Relaxed structures from a DFT study of an adatom of Cu on free-standing monolayer phosphorene

They can include metastable forms and reference structures, such as a clean host or a free molecule. Learned potentials proposed many of the starting structures, and made any amorphous part.

A slab (CuP144, net moment 1 μB), relaxed in HSE06:
145
Lattice="19.7035 0 0 0 27.4992 0 0 0 18" pbc="T T F"
P 0 27.093 7.332
P 0 22.414 7.433
P 1.629 25.621 7.383
P 18.075 25.62 7.383
P 3.275 27.086 7.45
P 16.429 27.085 7.449
P 1.636 2.719 7.503
P 4.918 2.705 7.516
P 8.209 2.706 7.519
P 11.495 2.706 7.518
P 14.786 2.705 7.515
P 18.068 2.719 7.503
P 0 4.192 7.534
P 3.282 4.181 7.529
P 6.562 4.172 7.539
P 9.852 4.177 7.536
P 13.141 4.172 7.539
P 16.422 4.182 7.528
P 4.918 25.613 7.492
P 8.211 25.608 7.521
P 11.493 25.608 7.521
P 14.785 25.613 7.491
P 6.568 27.079 7.493
P 9.852 27.081 7.505
P 13.135 27.078 7.492
P 1.64 7.3 7.581
P 4.925 7.299 7.587
P 8.208 7.296 7.59
P 11.495 7.296 7.59
P 14.779 7.299 7.586
P 18.064 7.301 7.581
P 0 8.771 7.606
P 3.283 8.767 7.609
P 6.568 8.767 7.613
P 9.852 8.764 7.614
P 13.136 8.767 7.613
P 16.421 8.767 7.609
P 1.642 11.88 7.647
P 18.062 11.88 7.647
P 0 17.911 7.634
P 3.287 17.918 7.648
P 16.417 17.918 7.648
P 1.673 20.986 7.565
P 8.207 21.039 7.621
P 11.497 21.039 7.622
P 18.031 20.987 7.566
P 4.919 21.052 7.62
P 14.785 21.052 7.62
P 3.266 22.51 7.591
P 6.567 22.511 7.594
P 9.852 22.506 7.593
P 13.137 22.511 7.595
P 16.437 22.51 7.593
P 4.927 11.88 7.653
P 8.211 11.88 7.656
P 11.493 11.88 7.656
P 14.777 11.88 7.653
P 0 13.348 7.657
P 3.284 13.347 7.661
P 6.569 13.348 7.667
P 9.852 13.349 7.669
P 13.135 13.348 7.667
P 16.42 13.347 7.661
P 1.646 16.448 7.654
P 18.058 16.448 7.654
P 4.93 16.453 7.667
P 8.211 16.462 7.673
P 11.493 16.462 7.673
P 14.774 16.453 7.667
P 6.567 17.927 7.66
P 9.852 17.931 7.666
P 13.137 17.927 7.661
P 16.433 0.37 9.55
P 0 0.47 9.468
P 0 23.265 9.503
P 1.569 24.792 9.503
P 18.135 24.792 9.503
P 3.271 0.37 9.551
P 6.564 0.396 9.572
P 9.852 0.402 9.583
P 13.14 0.396 9.572
P 4.908 1.848 9.584
P 14.795 1.848 9.583
P 1.669 1.883 9.592
P 8.205 1.867 9.588
P 11.499 1.867 9.587
P 18.034 1.883 9.592
P 0 4.979 9.633
P 3.279 4.971 9.624
P 6.563 4.968 9.628
P 9.852 4.968 9.626
P 13.141 4.968 9.627
P 16.424 4.971 9.623
P 1.643 6.445 9.65
P 4.922 6.438 9.65
P 14.782 6.438 9.65
P 18.061 6.445 9.65
P 8.208 24.838 9.619
P 11.496 24.839 9.619
P 4.915 24.858 9.597
P 14.789 24.858 9.597
P 8.208 6.435 9.652
P 11.496 6.435 9.652
P 0 9.563 9.699
P 3.282 9.562 9.7
P 6.566 9.561 9.702
P 9.852 9.56 9.702
P 13.138 9.561 9.701
P 16.422 9.562 9.7
P 1.641 11.033 9.718
P 4.924 11.031 9.72
P 8.21 11.03 9.722
P 11.494 11.03 9.722
P 14.78 11.031 9.72
P 18.062 11.032 9.718
P 0 14.165 9.74
P 3.282 14.166 9.743
P 6.567 14.165 9.748
P 9.852 14.168 9.748
P 13.136 14.165 9.748
P 16.422 14.166 9.743
P 1.641 15.636 9.739
P 4.925 15.635 9.746
P 8.209 15.637 9.75
P 14.779 15.635 9.747
P 18.063 15.636 9.739
P 0 18.76 9.704
P 3.28 18.769 9.716
P 6.562 18.778 9.728
P 9.852 18.779 9.733
P 13.141 18.778 9.728
P 16.424 18.769 9.717
P 1.635 20.234 9.677
P 4.917 20.244 9.706
P 8.206 20.247 9.711
P 11.498 20.247 9.711
P 14.787 20.245 9.706
P 18.069 20.234 9.677
P 3.275 23.384 9.665
P 6.554 23.38 9.652
P 9.852 23.367 9.653
P 13.15 23.381 9.652
P 16.429 23.385 9.666
P 11.495 15.637 9.75
Cu -0.001 26.097 10.668

A slab (CuP144, charge -1), relaxed in HSE06:
145
Lattice="19.7035 0 0 0 27.4992 0 0 0 18" pbc="T T F"
P 0 27.095 7.326
P -0.001 22.44 7.41
P 1.62 25.62 7.365
P 18.083 25.621 7.366
P 3.26 27.085 7.45
P 16.443 27.086 7.449
P 1.629 2.695 7.501
P 4.908 2.688 7.515
P 8.206 2.691 7.518
P 11.498 2.692 7.519
P 14.795 2.688 7.515
P 18.075 2.693 7.501
P 0 4.169 7.531
P 3.27 4.16 7.518
P 6.555 4.152 7.528
P 9.852 4.159 7.525
P 13.149 4.152 7.528
P 16.434 4.159 7.519
P 1.635 7.278 7.532
P 4.919 7.279 7.536
P 8.206 7.277 7.542
P 11.498 7.277 7.542
P 14.785 7.279 7.536
P 18.068 7.278 7.532
P 3.276 8.745 7.544
P 6.563 8.746 7.547
P 9.852 8.743 7.548
P 13.141 8.746 7.547
P 16.428 8.746 7.544
P 0 8.751 7.545
P 0 17.926 7.55
P 1.665 21.007 7.523
P 18.038 21.007 7.523
P 4.907 25.617 7.486
P 8.208 25.611 7.519
P 11.495 25.611 7.519
P 14.797 25.616 7.486
P 6.561 27.076 7.494
P 9.852 27.082 7.509
P 13.143 27.076 7.494
P 1.639 11.872 7.554
P 4.922 11.874 7.557
P 8.209 11.874 7.561
P 11.495 11.874 7.561
P 14.782 11.874 7.557
P 18.065 11.871 7.554
P 0 13.342 7.558
P 3.279 13.34 7.56
P 6.565 13.341 7.565
P 9.852 13.342 7.569
P 13.139 13.341 7.566
P 16.425 13.34 7.561
P 1.641 16.459 7.563
P 4.923 16.464 7.573
P 8.209 16.471 7.579
P 11.494 16.471 7.579
P 14.78 16.464 7.573
P 18.062 16.459 7.563
P 3.281 17.929 7.564
P 6.563 17.935 7.576
P 9.852 17.939 7.585
P 13.141 17.935 7.576
P 16.423 17.929 7.564
P 4.909 21.072 7.573
P 8.204 21.054 7.577
P 11.5 21.054 7.578
P 14.795 21.072 7.573
P 3.256 22.53 7.563
P 6.562 22.524 7.566
P 9.852 22.518 7.566
P 13.142 22.524 7.566
P 16.447 22.529 7.563
P 0.001 0.465 9.511
P 0 23.257 9.511
P 1.563 24.788 9.511
P 18.142 24.788 9.512
P 3.262 0.357 9.568
P 6.558 0.39 9.578
P 9.852 0.4 9.589
P 13.145 0.39 9.579
P 16.442 0.357 9.568
P 4.898 1.836 9.592
P 14.805 1.836 9.592
P 1.667 1.877 9.615
P 8.201 1.861 9.593
P 11.503 1.861 9.593
P 18.037 1.875 9.615
P 0 4.983 9.637
P 3.275 4.972 9.614
P 6.559 4.973 9.61
P 9.852 4.974 9.606
P 13.145 4.973 9.61
P 16.429 4.973 9.614
P 1.641 6.447 9.622
P 4.915 6.441 9.614
P 8.205 6.439 9.615
P 11.499 6.439 9.615
P 14.788 6.441 9.614
P 18.063 6.448 9.622
P 0 9.568 9.637
P 3.279 9.567 9.631
P 6.563 9.567 9.628
P 9.852 9.567 9.627
P 13.141 9.567 9.628
P 16.424 9.567 9.632
P 1.64 11.036 9.637
P 4.92 11.035 9.633
P 8.208 11.034 9.634
P 11.496 11.034 9.634
P 14.783 11.035 9.633
P 18.064 11.036 9.637
P 0 14.163 9.648
P 3.279 14.164 9.646
P 6.564 14.163 9.646
P 9.852 14.166 9.648
P 13.14 14.163 9.646
P 16.424 14.164 9.646
P 0 18.753 9.641
P 3.275 18.762 9.648
P 16.429 18.762 9.649
P 1.632 20.227 9.637
P 18.071 20.227 9.637
P 6.547 23.377 9.634
P 9.852 23.358 9.636
P 13.157 23.376 9.635
P 8.206 24.829 9.614
P 11.498 24.829 9.614
P 4.908 24.855 9.594
P 14.796 24.855 9.594
P 1.639 15.633 9.651
P 4.922 15.631 9.651
P 8.206 15.632 9.652
P 11.497 15.632 9.653
P 14.782 15.632 9.652
P 18.065 15.633 9.651
P 6.556 18.769 9.653
P 9.852 18.768 9.661
P 13.147 18.769 9.654
P 4.912 20.236 9.652
P 8.204 20.234 9.657
P 11.499 20.234 9.657
P 14.792 20.236 9.653
P 3.269 23.38 9.656
P 16.436 23.38 9.657
Cu 0.001 26.078 10.674

A slab (CuP144, charge +1), relaxed in rev-vdW-DF2:
145
Lattice="19.8523 0 0 0 27.2467 0 0 0 18" pbc="T T F"
P 18.198 2.777 7.386
P 18.198 25.346 7.424
P 0.049 4.22 7.478
P 16.495 4.22 7.478
P 1.665 7.21 7.521
P 4.964 7.19 7.534
P 8.272 7.185 7.54
P 11.579 7.19 7.534
P 14.879 7.21 7.521
P 18.198 7.214 7.512
P 0.007 8.702 7.501
P 3.322 8.698 7.515
P 6.62 8.681 7.523
P 9.923 8.681 7.523
P 13.222 8.698 7.515
P 16.536 8.702 7.501
P 1.658 11.743 7.507
P 4.967 11.742 7.513
P 8.272 11.74 7.513
P 11.576 11.742 7.513
P 14.886 11.743 7.507
P 18.198 11.745 7.505
P 0.002 13.237 7.507
P 3.313 13.237 7.51
P 6.62 13.237 7.512
P 9.923 13.237 7.512
P 13.231 13.237 7.51
P 16.541 13.237 7.507
P 1.659 16.284 7.511
P 4.968 16.287 7.516
P 8.272 16.292 7.518
P 11.576 16.287 7.516
P 14.885 16.284 7.512
P 18.198 16.281 7.508
P 0.001 17.774 7.527
P 3.313 17.779 7.527
P 6.618 17.786 7.527
P 9.926 17.786 7.527
P 13.231 17.779 7.527
P 16.542 17.774 7.527
P 1.67 20.808 7.518
P 4.967 20.832 7.537
P 8.272 20.834 7.538
P 11.576 20.832 7.537
P 14.874 20.808 7.519
P 18.198 20.804 7.52
P 0.008 22.291 7.534
P 3.309 22.32 7.544
P 6.619 22.33 7.549
P 9.925 22.33 7.549
P 13.235 22.32 7.544
P 16.536 22.291 7.534
P 1.662 25.36 7.531
P 14.882 25.36 7.531
P 0.005 26.845 7.476
P 16.539 26.845 7.477
P 3.311 26.861 7.544
P 13.232 26.861 7.544
P 4.967 2.637 7.572
P 8.272 2.638 7.573
P 11.576 2.637 7.572
P 1.646 2.659 7.56
P 14.898 2.658 7.56
P 3.316 4.132 7.55
P 6.619 4.133 7.558
P 9.924 4.133 7.558
P 13.228 4.132 7.551
P 4.967 25.365 7.551
P 8.272 25.367 7.56
P 11.576 25.365 7.551
P 6.619 26.864 7.566
P 9.925 26.864 7.566
P 18.198 2.052 9.505
P 18.198 24.47 9.522
P 16.628 0.49 9.565
P 19.768 0.49 9.565
P -0.001 4.958 9.616
P 16.545 4.958 9.616
P 18.198 6.451 9.638
P 0 9.477 9.625
P 3.312 9.479 9.638
P 6.617 9.473 9.644
P 9.926 9.473 9.644
P 13.231 9.479 9.638
P 16.543 9.477 9.626
P 1.656 10.97 9.633
P 4.967 10.971 9.641
P 8.272 10.965 9.64
P 11.576 10.971 9.641
P 14.888 10.97 9.633
P 18.198 10.97 9.629
P 0.001 14.008 9.633
P 3.311 14.009 9.636
P 6.62 14.012 9.639
P 9.924 14.012 9.639
P 13.233 14.01 9.636
P 16.542 14.008 9.633
P 1.656 15.501 9.634
P 4.965 15.504 9.639
P 8.272 15.507 9.641
P 11.579 15.504 9.639
P 14.888 15.501 9.634
P 18.198 15.5 9.63
P 1.656 20.033 9.644
P 14.887 20.033 9.644
P 18.198 20.027 9.643
P 3.306 0.368 9.68
P 6.616 0.374 9.7
P 9.927 0.374 9.7
P 13.238 0.368 9.68
P 1.666 1.883 9.708
P 4.959 1.871 9.703
P 8.272 1.873 9.704
P 11.585 1.871 9.703
P 14.878 1.884 9.708
P 3.304 4.939 9.666
P 6.616 4.928 9.677
P 9.928 4.928 9.677
P 13.24 4.939 9.666
P 1.659 6.444 9.65
P 4.964 6.426 9.666
P 8.272 6.422 9.672
P 11.58 6.426 9.666
P 14.885 6.444 9.651
P 0.003 18.538 9.656
P 3.314 18.544 9.657
P 13.229 18.544 9.658
P 16.541 18.538 9.656
P 6.618 18.553 9.658
P 9.925 18.553 9.658
P 4.963 20.045 9.66
P 8.272 20.048 9.661
P 11.581 20.045 9.66
P 0.038 23.05 9.67
P 3.31 23.093 9.676
P 6.617 23.093 9.681
P 9.926 23.093 9.681
P 13.234 23.093 9.676
P 16.505 23.05 9.67
P 1.654 24.589 9.66
P 4.963 24.589 9.678
P 8.272 24.589 9.686
P 11.581 24.589 9.678
P 14.889 24.589 9.66
Cu 18.198 26.391 10.614

A slab (CuP256, charge +1), relaxed in r2SCAN+rVV10:
257
Lattice="26.3023 0 0 0 36.6953 0 0 0 18" pbc="T T F"
P 24.658 34.811 7.427
P 24.658 2.845 7.491
P 1.656 30.21 7.547
P 21.358 30.21 7.546
P 24.659 30.206 7.548
P 0.006 31.671 7.545
P 23.009 31.671 7.544
P 1.657 34.821 7.541
P 21.357 34.821 7.541
P 0.009 36.284 7.492
P 23.005 36.284 7.493
P 0.046 4.261 7.616
P 22.968 4.261 7.616
P 1.646 21.038 7.639
P 4.934 21.039 7.64
P 8.221 21.041 7.64
P 11.507 21.042 7.641
P 14.794 21.041 7.641
P 18.081 21.039 7.64
P 21.369 21.038 7.639
P 24.658 21.037 7.638
P 0.001 22.507 7.623
P 3.289 22.508 7.622
P 6.577 22.511 7.622
P 9.864 22.512 7.623
P 13.151 22.512 7.623
P 16.438 22.51 7.623
P 19.725 22.508 7.623
P 23.014 22.507 7.623
P 1.647 25.626 7.581
P 4.935 25.63 7.583
P 8.221 25.634 7.585
P 11.507 25.635 7.585
P 14.794 25.634 7.585
P 18.079 25.63 7.583
P 21.367 25.626 7.581
P 24.658 25.624 7.579
P 0.001 27.093 7.575
P 3.29 27.098 7.575
P 6.576 27.104 7.574
P 9.864 27.106 7.574
P 13.151 27.106 7.574
P 16.438 27.104 7.574
P 19.725 27.098 7.574
P 23.014 27.093 7.575
P 4.936 30.229 7.559
P 8.221 30.231 7.56
P 11.507 30.231 7.561
P 14.793 30.231 7.559
P 18.079 30.229 7.558
P 3.289 31.695 7.555
P 6.578 31.702 7.563
P 9.864 31.704 7.566
P 13.15 31.704 7.565
P 16.437 31.702 7.562
P 19.726 31.695 7.554
P 4.942 34.825 7.571
P 8.224 34.828 7.591
P 11.507 34.828 7.596
P 14.79 34.828 7.59
P 18.072 34.826 7.571
P 3.297 36.298 7.574
P 6.583 36.301 7.608
P 9.865 36.301 7.619
P 13.149 36.302 7.618
P 16.432 36.302 7.608
P 19.718 36.299 7.575
P 1.635 2.727 7.653
P 4.937 2.708 7.671
P 8.221 2.713 7.674
P 11.507 2.714 7.676
P 14.793 2.713 7.674
P 18.078 2.708 7.671
P 21.379 2.726 7.653
P 3.294 4.177 7.687
P 6.577 4.182 7.693
P 9.864 4.184 7.697
P 13.151 4.184 7.698
P 16.437 4.182 7.694
P 19.72 4.177 7.687
P 1.652 7.315 7.716
P 4.933 7.299 7.727
P 8.221 7.291 7.734
P 11.507 7.289 7.736
P 14.794 7.291 7.734
P 18.082 7.298 7.727
P 21.362 7.315 7.715
P 24.658 7.322 7.704
P 0.007 8.784 7.716
P 3.299 8.779 7.729
P 6.58 8.764 7.738
P 9.865 8.76 7.741
P 13.15 8.76 7.741
P 16.435 8.763 7.738
P 19.716 8.779 7.729
P 23.007 8.784 7.716
P 1.646 11.88 7.736
P 4.935 11.876 7.74
P 8.221 11.871 7.741
P 11.507 11.869 7.742
P 14.794 11.871 7.741
P 18.08 11.876 7.74
P 21.368 11.88 7.735
P 24.658 11.881 7.734
P 0.002 13.349 7.725
P 3.292 13.346 7.728
P 6.58 13.343 7.73
P 9.865 13.34 7.732
P 13.15 13.34 7.732
P 16.435 13.343 7.73
P 19.723 13.346 7.728
P 23.013 13.349 7.725
P 1.645 16.455 7.7
P 4.934 16.454 7.7
P 8.221 16.454 7.701
P 11.507 16.454 7.701
P 14.794 16.454 7.701
P 18.081 16.454 7.701
P 21.369 16.455 7.7
P 24.659 16.455 7.699
P 0.001 17.924 7.682
P 3.29 17.924 7.682
P 6.577 17.924 7.682
P 9.864 17.924 7.682
P 13.15 17.924 7.682
P 16.437 17.924 7.683
P 19.725 17.924 7.682
P 23.014 17.924 7.682
P 24.658 33.904 9.496
P 23.097 0.472 9.568
P 26.22 0.472 9.567
P 24.658 2.012 9.553
P 1.645 29.399 9.642
P 21.369 29.399 9.642
P 24.658 29.394 9.641
P 0.031 32.494 9.639
P 3.287 32.522 9.648
P 19.727 32.521 9.648
P 22.983 32.494 9.639
P 1.646 33.997 9.633
P 21.368 33.996 9.632
P 3.286 0.368 9.689
P 6.575 0.38 9.719
P 9.863 0.387 9.727
P 13.151 0.387 9.727
P 16.439 0.38 9.719
P 19.729 0.368 9.689
P 1.65 1.849 9.743
P 4.925 1.848 9.746
P 18.089 1.848 9.747
P 21.365 1.849 9.744
P -0.002 5.004 9.737
P 23.017 5.004 9.736
P 1.645 20.243 9.74
P 4.933 20.244 9.741
P 8.22 20.245 9.742
P 11.507 20.246 9.742
P 14.794 20.245 9.742
P 18.082 20.244 9.741
P 21.37 20.243 9.74
P 24.659 20.243 9.739
P 0.001 23.356 9.702
P 3.29 23.357 9.702
P 6.577 23.36 9.703
P 9.864 23.362 9.703
P 13.151 23.362 9.703
P 16.437 23.36 9.703
P 19.725 23.357 9.703
P 23.014 23.356 9.702
P 1.645 24.825 9.68
P 4.933 24.828 9.683
P 8.22 24.831 9.684
P 11.507 24.832 9.684
P 14.795 24.831 9.684
P 18.082 24.828 9.683
P 21.37 24.825 9.68
P 24.659 24.824 9.678
P 0.002 27.929 9.659
P 3.292 27.934 9.661
P 6.577 27.94 9.66
P 9.864 27.941 9.661
P 13.151 27.941 9.661
P 16.438 27.94 9.66
P 19.722 27.934 9.66
P 23.012 27.929 9.659
P 4.932 29.409 9.652
P 8.22 29.411 9.653
P 11.507 29.412 9.654
P 14.795 29.411 9.652
P 18.083 29.409 9.651
P 6.574 32.514 9.658
P 9.863 32.511 9.663
P 13.152 32.511 9.663
P 16.44 32.515 9.657
P 4.933 33.988 9.658
P 8.22 33.983 9.674
P 11.507 33.982 9.678
P 14.794 33.983 9.673
P 18.081 33.988 9.657
P 8.216 1.857 9.752
P 11.507 1.859 9.754
P 14.798 1.857 9.752
P 3.283 4.987 9.785
P 6.573 4.979 9.795
P 9.863 4.977 9.8
P 13.152 4.977 9.801
P 16.442 4.979 9.795
P 19.732 4.987 9.785
P 8.218 6.449 9.818
P 11.507 6.449 9.82
P 14.796 6.449 9.818
P 1.646 6.466 9.796
P 4.931 6.453 9.81
P 18.084 6.453 9.81
P 21.368 6.466 9.796
P 24.658 6.474 9.781
P 0 9.589 9.813
P 3.29 9.589 9.824
P 6.576 9.583 9.831
P 9.863 9.58 9.834
P 13.151 9.58 9.834
P 16.439 9.583 9.831
P 19.725 9.589 9.823
P 23.015 9.589 9.813
P 1.645 11.059 9.827
P 4.935 11.058 9.833
P 8.221 11.052 9.834
P 11.507 11.051 9.835
P 14.794 11.052 9.834
P 18.08 11.058 9.833
P 21.37 11.059 9.826
P 24.658 11.06 9.824
P 0.001 14.184 9.81
P 3.289 14.184 9.812
P 6.578 14.183 9.814
P 9.864 14.182 9.815
P 13.151 14.182 9.815
P 16.437 14.183 9.814
P 19.725 14.184 9.812
P 23.014 14.184 9.81
P 1.645 15.654 9.799
P 4.934 15.654 9.8
P 8.221 15.654 9.8
P 11.507 15.653 9.8
P 14.793 15.654 9.8
P 18.081 15.654 9.8
P 21.37 15.654 9.799
P 24.658 15.654 9.798
P 0.001 18.773 9.761
P 3.289 18.774 9.761
P 6.577 18.774 9.762
P 9.864 18.775 9.762
P 13.15 18.775 9.762
P 16.437 18.774 9.762
P 19.725 18.774 9.761
P 23.014 18.773 9.761
Cu 24.658 35.813 10.573

A slab (CuP144, net moment 1 μB), relaxed in rev-vdW-DF2:
145
Lattice="19.8523 0 0 0 27.2467 0 0 0 18" pbc="T T F"
P 0 22.22 7.37
P 1.646 25.377 7.404
P 18.206 25.377 7.405
P 0 26.877 7.362
P 1.654 2.677 7.514
P 4.956 2.655 7.529
P 8.271 2.652 7.534
P 11.582 2.652 7.534
P 14.896 2.655 7.529
P 18.198 2.677 7.514
P 6.614 4.143 7.539
P 9.926 4.146 7.537
P 13.238 4.143 7.539
P 0 4.168 7.528
P 3.314 4.162 7.522
P 16.539 4.162 7.523
P 1.652 7.202 7.541
P 4.963 7.199 7.546
P 8.27 7.193 7.55
P 11.582 7.193 7.55
P 14.89 7.199 7.546
P 18.2 7.202 7.541
P 0 8.696 7.541
P 3.308 8.691 7.544
P 6.618 8.69 7.548
P 13.234 8.69 7.549
P 16.544 8.691 7.545
P 1.654 11.738 7.541
P 4.964 11.739 7.545
P 8.273 11.738 7.549
P 11.579 11.738 7.55
P 14.889 11.739 7.546
P 18.198 11.738 7.541
P 0 13.23 7.537
P 3.309 13.23 7.54
P 6.619 13.231 7.547
P 9.926 13.233 7.548
P 13.234 13.231 7.547
P 16.544 13.23 7.54
P 1.658 16.274 7.522
P 4.97 16.278 7.536
P 8.273 16.291 7.543
P 11.579 16.291 7.544
P 14.883 16.278 7.537
P 18.194 16.274 7.522
P 0 17.764 7.514
P 3.314 17.766 7.526
P 6.616 17.781 7.541
P 9.926 17.786 7.547
P 13.236 17.781 7.541
P 16.539 17.766 7.526
P 1.693 20.772 7.475
P 4.961 20.849 7.538
P 8.27 20.839 7.544
P 11.582 20.839 7.544
P 14.892 20.849 7.538
P 18.159 20.772 7.475
P 3.293 22.327 7.537
P 6.618 22.336 7.544
P 9.926 22.332 7.544
P 13.234 22.336 7.545
P 16.559 22.327 7.537
P 4.956 25.365 7.5
P 8.272 25.361 7.525
P 11.58 25.361 7.525
P 14.897 25.365 7.5
P 3.302 26.864 7.479
P 6.617 26.855 7.511
P 9.926 26.857 7.522
P 13.236 26.855 7.511
P 16.55 26.864 7.479
P 9.926 8.684 7.55
P 0 0.48 9.518
P 0 22.963 9.5
P 1.57 24.523 9.54
P 18.282 24.523 9.54
P 3.298 0.357 9.629
P 6.613 0.373 9.643
P 13.239 0.373 9.643
P 16.555 0.357 9.629
P 0 18.546 9.642
P 1.65 20.04 9.625
P 18.203 20.04 9.626
P 4.954 24.623 9.643
P 14.898 24.623 9.643
P 9.926 0.377 9.652
P 1.689 1.902 9.657
P 4.951 1.856 9.655
P 8.268 1.869 9.657
P 11.585 1.869 9.657
P 14.902 1.856 9.655
P 18.164 1.902 9.657
P 0 4.931 9.668
P 3.306 4.925 9.66
P 6.613 4.917 9.668
P 9.926 4.915 9.666
P 13.24 4.917 9.668
P 16.546 4.925 9.66
P 1.655 6.421 9.672
P 4.961 6.415 9.673
P 8.27 6.408 9.674
P 11.582 6.408 9.674
P 14.891 6.415 9.673
P 18.197 6.421 9.672
P 0 9.471 9.674
P 3.307 9.469 9.674
P 6.616 9.468 9.675
P 9.926 9.465 9.675
P 13.236 9.468 9.675
P 16.545 9.469 9.674
P 1.654 10.963 9.672
P 4.962 10.962 9.674
P 8.272 10.959 9.676
P 11.58 10.959 9.676
P 14.891 10.962 9.674
P 18.198 10.963 9.672
P 0 14.014 9.665
P 3.307 14.015 9.667
P 6.618 14.014 9.672
P 9.926 14.019 9.672
P 13.234 14.014 9.672
P 16.545 14.015 9.667
P 1.653 15.508 9.657
P 4.963 15.506 9.665
P 8.27 15.51 9.669
P 11.582 15.51 9.669
P 14.889 15.506 9.666
P 18.199 15.508 9.657
P 3.307 18.553 9.653
P 6.613 18.565 9.667
P 9.926 18.567 9.673
P 13.239 18.565 9.667
P 16.545 18.553 9.654
P 4.955 20.053 9.661
P 8.268 20.059 9.669
P 11.584 20.059 9.669
P 14.898 20.053 9.661
P 3.31 23.113 9.683
P 6.606 23.12 9.67
P 9.926 23.11 9.669
P 13.246 23.12 9.67
P 16.542 23.113 9.684
P 8.27 24.607 9.661
P 11.582 24.607 9.661
Cu 0 25.828 10.638
